Relaxed structures: Fd-3m MgAl2O4(100) on P-4m2 AlInAs2(112) [zincblende (110)]

3 cells of MgAl2O4(100) on 2 of AlInAs2(112), with [011] along [1-10]; the film is strained by +2.7% and −2.8% in the plane and +0.1% along its normal. The learned potential PET-MAD placed the film on the substrate, for up to three pairs of terminations. DFT then relaxed up to 6 Å on each side of the interface, with the rest of the substrate held and the rest of the film rigid, and the same atoms of each slab alone.

The interface (76 Al, 44 As, 22 In, 27 Mg and 108 O atoms), relaxed in r2SCAN+rVV10:
277
Lattice="5.8546 0 0 0 16.621 0 0 0 56" pbc="T T F"
As 4.309 1.824 7.444
As 4.309 10.134 7.444
As 4.106 6.201 7.618
As 4.106 14.512 7.618
In 5.434 4.046 8.206
In 5.434 12.356 8.206
Al 5.421 8.14 8.251
Al 5.421 16.451 8.251
In 2.947 1.926 9.722
In 2.947 10.237 9.722
Al 2.928 6.101 9.775
As 1.459 8.08 9.769
Al 2.928 14.411 9.775
As 1.459 16.39 9.769
As 1.482 4.103 9.962
As 1.482 12.414 9.962
As 4.375 6.022 11.809
As 4.375 14.332 11.809
Al 5.842 4.028 11.94
In 5.83 8.201 11.945
Al 5.842 12.339 11.94
In 5.83 16.512 11.945
As 4.35 2.053 11.978
As 4.35 10.363 11.978
As 1.464 3.958 13.904
As 1.464 12.268 13.904
Al 2.927 1.97 13.993
In 2.927 6.125 13.993
Al 2.927 10.28 13.993
In 2.927 14.435 13.993
As 1.464 8.292 14.082
As 1.464 16.603 14.082
As 4.391 1.895 15.982
As 4.391 10.206 15.982
In 0 4.063 16.071
Al 0 8.218 16.071
In 0 12.373 16.071
Al 0 16.529 16.071
As 4.391 6.23 16.16
As 4.391 14.541 16.16
In 2.927 2.001 18.148
Al 2.927 6.156 18.148
As 1.464 8.144 18.059
In 2.927 10.311 18.148
Al 2.927 14.466 18.148
As 1.464 16.454 18.059
As 1.464 4.168 18.237
As 1.464 12.478 18.237
As 4.391 6.081 20.137
As 4.391 14.392 20.137
Al 0 4.093 20.226
In 0 8.249 20.226
Al 0 12.404 20.226
In 0 16.559 20.226
As 4.391 2.106 20.315
As 4.391 10.416 20.315
As 1.464 4.019 22.214
As 1.464 12.33 22.214
Al 2.927 2.031 22.303
In 2.927 6.187 22.303
Al 2.927 10.342 22.303
In 2.927 14.497 22.303
As 1.464 0.043 22.393
As 1.464 8.354 22.393
As 4.357 1.99 24.31
In 5.802 4.166 24.33
As 4.38 10.269 24.323
Al 5.853 0.015 24.358
Al 0.025 8.319 24.398
In 0.009 12.414 24.364
As 4.455 14.634 24.431
As 4.369 6.333 24.529
As 1.469 16.564 26.325
As 1.56 8.302 26.36
As 1.645 12.616 26.375
Al 3.021 14.611 26.418
In 2.868 2.153 26.467
As 1.338 4.307 26.523
Al 2.865 6.249 26.532
In 3.134 10.458 26.656
Al 0.232 12.536 28.336
In 5.759 8.19 28.356
Al 5.754 4.197 28.535
As 4.333 14.38 28.51
In 0.062 16.57 28.503
As 4.258 2.24 28.697
As 4.07 6.235 28.741
As 4.776 10.594 28.722
O 1.395 12.483 29.689
O 1.158 4.072 29.793
O 1.272 15.229 29.796
O 1.165 1.282 29.867
O 1.083 7.158 29.858
Al 2.35 13.922 29.916
Al 2.178 2.639 29.964
Al 2.584 7.912 30.106
O 2.731 9.601 30.271
Mg 1.295 10.88 30.767
Mg 1.146 5.584 30.971
Mg 1.24 16.524 31.136
O 2.874 13.803 31.713
O 2.801 2.652 31.752
O 5.169 8.24 31.906
Al 3.925 9.618 31.865
O 5.271 2.673 32.039
O 2.727 7.899 31.97
O 5.32 13.747 32.016
O 2.823 5.341 32.144
O 5.369 10.97 32.056
O 2.898 16.519 32.147
Al 4.136 1.311 32.162
Al 4.106 4.007 32.19
O 5.38 5.424 32.166
Al 4.129 6.821 32.234
O 2.755 11.137 32.196
Al 4.157 12.387 32.158
Al 4.173 15.094 32.163
O 5.394 16.523 32.158
Mg 1.13 2.672 32.914
Mg 1.011 8.196 32.895
Mg 1.181 13.674 32.885
O 4.031 9.736 33.91
O 4.08 1.122 34.014
O 4.064 4.172 34.023
Al 5.547 10.927 34.013
O 4.104 12.214 34.003
O 4.087 15.265 34.011
O 1.175 1.135 34.14
Al 2.596 5.42 34.074
Al 5.567 5.408 34.099
O 4.093 6.628 34.051
O 1.139 9.697 34.138
Al 2.603 10.97 34.051
O 1.182 15.241 34.126
Al 2.629 16.495 34.079
Al 5.58 16.497 34.077
O 1.158 4.153 34.166
O 1.142 6.667 34.15
O 1.154 12.219 34.171
Mg 4.077 8.24 35.107
Mg 4.088 2.646 35.163
Mg 4.096 13.72 35.153
O 2.457 5.413 35.967
O 5.715 5.413 35.967
O 2.457 10.953 35.967
O 5.715 10.953 35.967
O 2.457 16.494 35.967
O 5.715 16.494 35.967
Al 1.159 1.258 36.081
Al 1.159 4.028 36.083
Al 1.159 6.798 36.081
Al 1.159 9.568 36.083
Al 1.159 12.338 36.081
Al 1.159 15.109 36.083
O 2.458 2.643 36.197
O 5.714 2.643 36.197
O 2.458 8.183 36.197
O 5.714 8.183 36.197
O 2.458 13.723 36.197
O 5.714 13.723 36.197
Mg 4.086 5.413 37.039
Mg 4.086 10.953 37.039
Mg 4.086 16.494 37.039
O 1.159 1.399 37.997
O 1.158 3.887 37.996
O 1.159 6.939 37.997
O 1.158 9.427 37.996
O 1.159 12.48 37.997
O 1.158 14.967 37.996
Al 2.622 2.642 38.098
Al 5.55 2.642 38.098
Al 2.622 8.183 38.098
Al 5.55 8.183 38.098
Al 2.622 13.723 38.098
Al 5.55 13.723 38.098
O 4.086 1.399 38.201
O 4.085 3.887 38.2
O 4.086 6.939 38.201
O 4.085 9.427 38.2
O 4.086 12.479 38.201
O 4.085 14.967 38.2
Mg 1.159 5.413 39.157
Mg 1.159 10.953 39.157
Mg 1.159 16.494 39.157
O 2.787 2.643 39.999
O 5.385 2.643 39.999
O 2.787 8.183 39.999
O 5.385 8.183 39.999
O 2.787 13.723 39.999
O 5.385 13.724 39.999
Al 4.086 1.258 40.115
Al 4.086 4.028 40.114
Al 4.086 6.798 40.115
Al 4.086 9.568 40.114
Al 4.086 12.338 40.115
Al 4.086 15.109 40.114
O 2.787 5.413 40.23
O 5.385 5.413 40.23
O 2.787 10.953 40.23
O 5.385 10.953 40.23
O 2.787 16.494 40.23
O 5.385 16.494 40.23
Mg 1.159 2.643 41.072
Mg 1.159 8.183 41.072
Mg 1.159 13.723 41.072
O 4.086 1.117 42.029
O 4.086 4.169 42.03
O 4.086 6.657 42.029
O 4.086 9.71 42.03
O 4.086 12.197 42.029
O 4.086 15.25 42.03
Al 2.623 5.413 42.131
Al 5.55 5.413 42.131
Al 2.623 10.953 42.131
Al 5.55 10.953 42.131
Al 2.623 16.493 42.131
Al 5.55 16.493 42.131
O 1.158 1.117 42.233
O 1.159 4.169 42.233
O 1.158 6.657 42.233
O 1.159 9.709 42.233
O 1.158 12.197 42.233
O 1.159 15.249 42.233
Mg 4.143 2.651 43.189
Mg 4.143 8.191 43.189
Mg 4.143 13.731 43.189
O 2.46 5.412 44.019
O 5.715 5.407 44.043
O 5.715 10.948 44.043
O 2.46 10.953 44.019
O 2.46 16.493 44.019
O 5.715 16.488 44.043
Al 1.18 4.012 44.136
Al 1.18 9.553 44.136
Al 1.18 15.093 44.136
Al 1.139 1.232 44.153
O 2.475 2.556 44.195
Al 1.139 6.773 44.153
O 2.475 8.097 44.195
Al 1.139 12.313 44.153
O 2.475 13.637 44.195
O 5.75 2.626 44.313
O 5.75 8.166 44.313
O 5.75 13.707 44.313
Mg 4.079 0.022 45.101
Mg 4.079 5.562 45.101
Mg 4.079 11.103 45.101
Al 2.684 2.587 46.011
O 1.296 3.882 45.974
Al 2.684 8.127 46.011
O 1.296 9.422 45.974
Al 2.684 13.668 46.011
O 1.296 14.962 45.974
O 3.959 3.946 46.177
O 3.959 9.486 46.177
O 3.959 15.027 46.177
O 1.212 1.397 46.262
Al 5.634 2.742 46.311
O 1.212 6.938 46.262
Al 5.634 8.282 46.311
O 1.212 12.478 46.262
Al 5.634 13.822 46.311
O 4.168 1.523 46.353
O 4.168 7.063 46.353
O 4.168 12.603 46.353
Mg 1.248 5.192 47.441
Mg 1.248 10.732 47.441
Mg 1.248 16.273 47.441
Al 4.111 4.476 47.884
Al 4.111 10.016 47.884
Al 4.111 15.556 47.884
O 5.678 3.821 47.992
O 5.678 9.361 47.992
O 5.678 14.902 47.992
O 2.74 5.065 48.577
O 2.74 10.605 48.577
O 2.74 16.145 48.577

The strained slab of Fd-3m MgAl2O4(100) alone (54 Al, 27 Mg and 108 O atoms), relaxed in r2SCAN+rVV10:
189
Lattice="5.8546 0 0 0 16.621 0 0 0 32" pbc="T T F"
O 1.598 1.54 6.514
O 1.597 7.08 6.514
O 1.598 12.62 6.514
O 3.115 4.359 7.03
O 3.115 9.9 7.029
O 3.115 15.441 7.029
Al 2.483 2.796 7.086
Al 2.483 8.336 7.086
Al 2.483 13.877 7.086
Mg 1.526 0.075 7.679
Mg 1.525 5.615 7.679
Mg 1.526 11.156 7.679
O 5.304 2.831 8.752
Al 4.094 4.228 8.796
O 5.303 8.371 8.752
Al 4.093 9.768 8.796
O 5.303 13.912 8.752
Al 4.093 15.309 8.796
O 5.467 0.045 8.911
O 2.828 2.677 8.857
O 5.467 5.586 8.911
O 2.828 8.217 8.857
O 5.467 11.126 8.911
O 2.828 13.757 8.857
O 2.878 0.102 9.141
O 2.878 5.642 9.141
O 2.878 11.183 9.141
Al 4.219 1.45 9.156
Al 4.219 6.99 9.156
Al 4.219 12.531 9.156
Mg 1.092 2.725 9.852
Mg 1.092 8.265 9.852
Mg 1.092 13.806 9.852
O 4.172 4.299 10.824
O 4.172 9.839 10.824
O 4.172 15.379 10.824
O 4.232 1.234 10.949
Al 5.652 5.486 10.948
O 4.232 6.774 10.949
Al 5.652 11.027 10.948
O 4.232 12.315 10.949
Al 5.652 16.567 10.948
O 1.235 4.252 11.046
Al 2.699 5.516 10.975
O 1.235 9.792 11.046
Al 2.699 11.056 10.975
O 1.235 15.332 11.046
Al 2.699 16.596 10.975
O 1.231 1.223 11.07
O 1.23 6.763 11.07
O 1.231 12.304 11.07
Mg 4.166 2.804 12.037
Mg 4.166 8.344 12.037
Mg 4.166 13.884 12.037
O 2.537 5.508 12.866
O 5.794 5.508 12.866
O 2.537 11.049 12.866
O 5.794 11.049 12.866
O 2.537 16.589 12.866
O 5.794 16.589 12.866
Al 1.238 1.353 12.981
Al 1.238 4.123 12.983
Al 1.238 6.893 12.981
Al 1.238 9.663 12.983
Al 1.238 12.434 12.981
Al 1.238 15.204 12.983
O 2.537 2.738 13.097
O 5.793 2.738 13.097
O 2.537 8.278 13.097
O 5.793 8.278 13.097
O 2.537 13.819 13.097
O 5.793 13.819 13.097
Mg 4.165 5.508 13.939
Mg 4.165 11.048 13.939
Mg 4.165 16.589 13.939
O 1.238 1.494 14.897
O 1.238 3.982 14.896
O 1.238 7.034 14.897
O 1.238 9.522 14.896
O 1.238 12.575 14.897
O 1.238 15.062 14.896
Al 2.702 2.738 14.998
Al 5.629 2.738 14.998
Al 2.702 8.278 14.998
Al 5.629 8.278 14.998
Al 2.702 13.818 14.998
Al 5.629 13.818 14.998
O 4.166 1.494 15.101
O 4.165 3.982 15.1
O 4.166 7.034 15.101
O 4.165 9.522 15.1
O 4.166 12.574 15.101
O 4.165 15.062 15.1
Mg 1.238 5.508 16.057
Mg 1.238 11.048 16.057
Mg 1.238 16.589 16.057
O 2.867 2.738 16.899
O 5.464 2.738 16.899
O 2.867 8.278 16.899
O 5.464 8.278 16.899
O 2.867 13.819 16.899
O 5.464 13.819 16.899
Al 4.165 1.353 17.015
Al 4.165 4.123 17.014
Al 4.165 6.893 17.015
Al 4.165 9.663 17.014
Al 4.165 12.434 17.015
Al 4.165 15.204 17.014
O 2.866 5.508 17.13
O 5.464 5.508 17.13
O 2.866 11.048 17.13
O 5.464 11.048 17.13
O 2.866 16.589 17.13
O 5.464 16.589 17.13
Mg 1.238 2.738 17.972
Mg 1.238 8.278 17.972
Mg 1.238 13.819 17.972
O 4.165 1.212 18.929
O 4.166 4.264 18.929
O 4.165 6.752 18.929
O 4.166 9.805 18.929
O 4.165 12.292 18.929
O 4.166 15.345 18.929
Al 2.702 5.508 19.031
Al 5.629 5.508 19.031
Al 2.702 11.048 19.031
Al 5.629 11.048 19.031
Al 2.702 16.588 19.031
Al 5.629 16.588 19.031
O 1.238 1.212 19.133
O 1.239 4.264 19.133
O 1.238 6.752 19.133
O 1.239 9.804 19.133
O 1.238 12.292 19.133
O 1.239 15.344 19.133
Mg 4.223 2.746 20.089
Mg 4.223 8.286 20.089
Mg 4.223 13.826 20.089
O 2.54 5.508 20.919
O 5.795 5.503 20.942
O 2.54 11.048 20.919
O 5.795 11.043 20.942
O 2.54 16.588 20.919
O 5.795 16.583 20.942
Al 1.26 4.107 21.036
Al 1.26 9.648 21.036
Al 1.26 15.188 21.036
Al 1.219 1.327 21.053
O 2.554 2.651 21.095
Al 1.219 6.868 21.053
O 2.554 8.192 21.095
Al 1.219 12.408 21.053
O 2.554 13.732 21.095
O 5.829 2.721 21.213
O 5.829 8.261 21.213
O 5.829 13.802 21.213
Mg 4.159 0.117 22.001
Mg 4.159 5.657 22.001
Mg 4.159 11.198 22.001
Al 2.764 2.682 22.911
O 1.376 3.977 22.874
Al 2.764 8.222 22.911
O 1.376 9.517 22.874
Al 2.764 13.763 22.911
O 1.376 15.057 22.874
O 4.038 4.041 23.076
O 4.038 9.581 23.076
O 4.038 15.122 23.076
O 1.292 1.492 23.162
Al 5.713 2.837 23.211
O 1.292 7.033 23.162
Al 5.713 8.377 23.211
O 1.292 12.573 23.162
Al 5.713 13.918 23.211
O 4.247 1.618 23.253
O 4.247 7.158 23.253
O 4.247 12.698 23.253
Mg 1.327 5.287 24.341
Mg 1.327 10.828 24.341
Mg 1.327 16.368 24.341
Al 4.19 4.571 24.784
Al 4.19 10.111 24.784
Al 4.19 15.652 24.784
O 5.758 3.916 24.892
O 5.758 9.456 24.892
O 5.758 14.997 24.892
O 2.819 5.16 25.476
O 2.819 10.7 25.476
O 2.819 16.24 25.476
